Relaxed structures: Zr2C

One point defect at a time was put into Zr2C: C vacancy; Zr vacancy; Zr interstitial. The perfect cell has 27 atoms. Its lattice was held, and the atoms relaxed.

A neutral C vacancy in Zr2C (P-3m1), 27-atom cell, relaxed in r2SCAN:
{"group": "R-3m", "cell": {"a": 9.995, "c": 16.356}, "sites": [["C", "6c", 0, 0, 0.3332], ["C", "18f", 0, 0.3339, 0], ["Zr", "18h", 0.1051, 0.5526, 0.5869], ["Zr", "18h", 0.1099, 0.555, 0.2561], ["Zr", "18h", 0.111, 0.222, 0.2557]]}

A neutral C vacancy in Zr2C (P-3m1), 27-atom cell, relaxed in PBEsol:
{"group": "R-3m", "cell": {"a": 9.881, "c": 16.192}, "sites": [["C", "6c", 0, 0, 0.3332], ["C", "18f", 0, 0.3334, 0], ["Zr", "18h", 0.1055, 0.5528, 0.5863], ["Zr", "18h", 0.1102, 0.5551, 0.2557], ["Zr", "18h", 0.111, 0.2221, 0.2553]]}

A neutral C vacancy in Zr2C (P-3m1), 27-atom cell, relaxed in r2SCAN+SOC:
{"group": "R-3m", "cell": {"a": 9.993, "c": 16.358}, "sites": [["C", "6c", 0, 0, 0.3332], ["C", "18f", 0, 0.3339, 0], ["Zr", "18h", 0.1051, 0.5526, 0.5869], ["Zr", "18h", 0.11, 0.555, 0.2561], ["Zr", "18h", 0.111, 0.222, 0.2557]]}

A neutral Zr vacancy in Zr2C (P-3m1), 27-atom cell, relaxed in r2SCAN:
{"group": "R3m", "cell": {"a": 9.995, "c": 16.356}, "sites": [["C", "9b", 0.0977, 0.5488, 0.5498], ["C", "9b", 0.1044, 0.5522, 0.2254], ["C", "9b", 0.1111, 0.5555, 0.8882], ["Zr", "3a", 0, 0, 0.2995], ["Zr", "3a", 0, 0, 0.636], ["Zr", "9b", 0.217, 0.1085, 0.8146], ["Zr", "9b", 0.2174, 0.1087, 0.1431], ["Zr", "9b", 0.2184, 0.1092, 0.4799], ["Zr", "18c", 0.0063, 0.3376, 0.9658]]}

A neutral Zr vacancy in Zr2C (P-3m1), 27-atom cell, relaxed in PBEsol:
{"group": "R3m", "cell": {"a": 9.881, "c": 16.192}, "sites": [["C", "9b", 0.0989, 0.5495, 0.5503], ["C", "9b", 0.1061, 0.553, 0.225], ["C", "9b", 0.111, 0.5555, 0.8885], ["Zr", "3a", 0, 0, 0.2998], ["Zr", "3a", 0, 0, 0.6361], ["Zr", "9b", 0.217, 0.1085, 0.1427], ["Zr", "9b", 0.2177, 0.1088, 0.814], ["Zr", "9b", 0.2189, 0.1094, 0.4796], ["Zr", "18c", 0.0054, 0.3362, 0.9661]]}

A neutral Zr vacancy in Zr2C (P-3m1), 27-atom cell, relaxed in r2SCAN+SOC:
{"group": "R3m", "cell": {"a": 9.993, "c": 16.358}, "sites": [["C", "9b", 0.0977, 0.5489, 0.5497], ["C", "9b", 0.1044, 0.5522, 0.2254], ["C", "9b", 0.1111, 0.5555, 0.8883], ["Zr", "3a", 0, 0, 0.2996], ["Zr", "3a", 0, 0, 0.6359], ["Zr", "9b", 0.2172, 0.1086, 0.1431], ["Zr", "9b", 0.2172, 0.1086, 0.8146], ["Zr", "9b", 0.2186, 0.1093, 0.4799], ["Zr", "18c", 0.0064, 0.3376, 0.9658]]}

A neutral Zr interstitial in Zr2C (P-3m1), 27-atom cell, relaxed in r2SCAN:
{"group": "R-3m", "cell": {"a": 9.995, "c": 16.356}, "sites": [["C", "3b", 0, 0, 0.5], ["C", "6c", 0, 0, 0.1593], ["C", "18g", 0, 0.3345, 0.5], ["Zr", "3a", 0, 0, 0], ["Zr", "18h", 0.0893, 0.5446, 0.7602], ["Zr", "18h", 0.1089, 0.2178, 0.4201], ["Zr", "18h", 0.1108, 0.2215, 0.7558]]}

A neutral Zr interstitial in Zr2C (P-3m1), 27-atom cell, relaxed in PBEsol:
{"group": "R-3m", "cell": {"a": 9.881, "c": 16.192}, "sites": [["C", "3b", 0, 0, 0.5], ["C", "6c", 0, 0, 0.1592], ["C", "18g", 0, 0.3341, 0.5], ["Zr", "3a", 0, 0, 0], ["Zr", "18h", 0.0898, 0.5449, 0.7599], ["Zr", "18h", 0.1094, 0.2187, 0.4198], ["Zr", "18h", 0.1107, 0.2214, 0.7556]]}

A neutral Zr interstitial in Zr2C (P-3m1), 27-atom cell, relaxed in r2SCAN+SOC:
{"group": "R-3m", "cell": {"a": 9.993, "c": 16.358}, "sites": [["C", "3b", 0, 0, 0.5], ["C", "6c", 0, 0, 0.1592], ["C", "18g", 0, 0.3345, 0.5], ["Zr", "3a", 0, 0, 0], ["Zr", "18h", 0.0892, 0.5446, 0.7602], ["Zr", "18h", 0.1089, 0.2179, 0.4201], ["Zr", "18h", 0.1107, 0.2215, 0.7559]]}
